Relaxed crystal structures

Hf5RhGe3 (P63/mcm), relaxed in r2SCAN:
{"group": "P6_3/mcm", "cell": {"a": 8.232, "c": 5.649}, "sites": [["Hf", "4d", "1/3", "2/3", 0], ["Hf", "6g", 0.2703, 0, 0.25], ["Ge", "6g", 0.608, 0, 0.25], ["Rh", "2b", 0, 0, 0]]}

Hf2CoRhAs2 (R3m), relaxed in r2SCAN:
{"group": "R3m", "cell": {"a": 4.175, "c": 20.542}, "sites": [["Hf", "3a", 0, 0, 0], ["Hf", "3a", 0, 0, 0.5059], ["Rh", "3a", 0, 0, 0.1281], ["Co", "3a", 0, 0, 0.627], ["As", "3a", 0, 0, 0.2558], ["As", "3a", 0, 0, 0.7478]]}

Hf3Co2RhAs3 (P3m1), relaxed in r2SCAN:
{"group": "P3m1", "cell": {"a": 4.143, "c": 10.182}, "sites": [["Hf", "1a", 0, 0, 0], ["As", "1b", "1/3", "2/3", 0.1634], ["Rh", "1a", 0, 0, 0.2596], ["Hf", "1c", "2/3", "1/3", 0.3507], ["As", "1a", 0, 0, 0.5181], ["Co", "1c", "2/3", "1/3", 0.596], ["Hf", "1b", "1/3", "2/3", 0.6765], ["As", "1c", "2/3", "1/3", 0.8399], ["Co", "1b", "1/3", "2/3", 0.9199]]}

Hf5Ni4Rh2As6 (Cm), relaxed in r2SCAN:
{"group": "Cm", "cell": {"a": 7.167, "b": 12.461, "c": 7.171, "beta": 109.8}, "sites": [["Hf", "4b", 0, 0.3316, 0], ["Hf", "2a", 0.5057, 0, 0.497], ["Hf", "4b", 0.5019, 0.3316, 0.5036], ["Rh", "2a", 0.131, 0, 0.3869], ["Rh", "2a", 0.6166, 0, 0.8712], ["Ni", "4b", 0.1269, 0.3314, 0.3757], ["Ni", "4b", 0.6295, 0.3302, 0.873], ["As", "2a", 0.2404, 0, 0.7627], ["As", "2a", 0.7497, 0, 0.2527], ["As", "4b", 0.2602, 0.3329, 0.7531], ["As", "4b", 0.7491, 0.3328, 0.2425]]}

Hf5Ni4Rh2As6 (P1), relaxed in r2SCAN:
{"group": "P1", "cell": {"a": 7.18, "b": 7.18, "c": 7.155, "alpha": 99.62, "beta": 109.5, "gamma": 60.05}, "sites": [["Hf", "1a", 0.668, 0.664, 0], ["Hf", "1a", 0.3353, 0.3275, 0.0068], ["Hf", "1a", 0.5042, 0.0011, 0.5121], ["Hf", "1a", 0.1779, 0.6564, 0.5119], ["Hf", "1a", 0.8332, 0.3286, 0.512], ["Rh", "1a", 0.1333, -0.0049, 0.3954], ["Rh", "1a", 0.7954, 0.6622, 0.383], ["Ni", "1a", 0.6228, -0.0019, 0.8818], ["Ni", "1a", 0.4611, 0.3291, 0.3818], ["Ni", "1a", 0.3023, 0.6533, 0.8824], ["Ni", "1a", 0.9624, 0.3329, 0.8819], ["As", "1a", 0.2505, -0.0051, 0.7714], ["As", "1a", 0.7494, 0.0039, 0.2469], ["As", "1a", 0.9262, 0.6692, 0.7718], ["As", "1a", 0.5963, 0.3221, 0.7653], ["As", "1a", 0.4099, 0.6611, 0.2469], ["As", "1a", 0.0905, 0.3214, 0.2474]]}
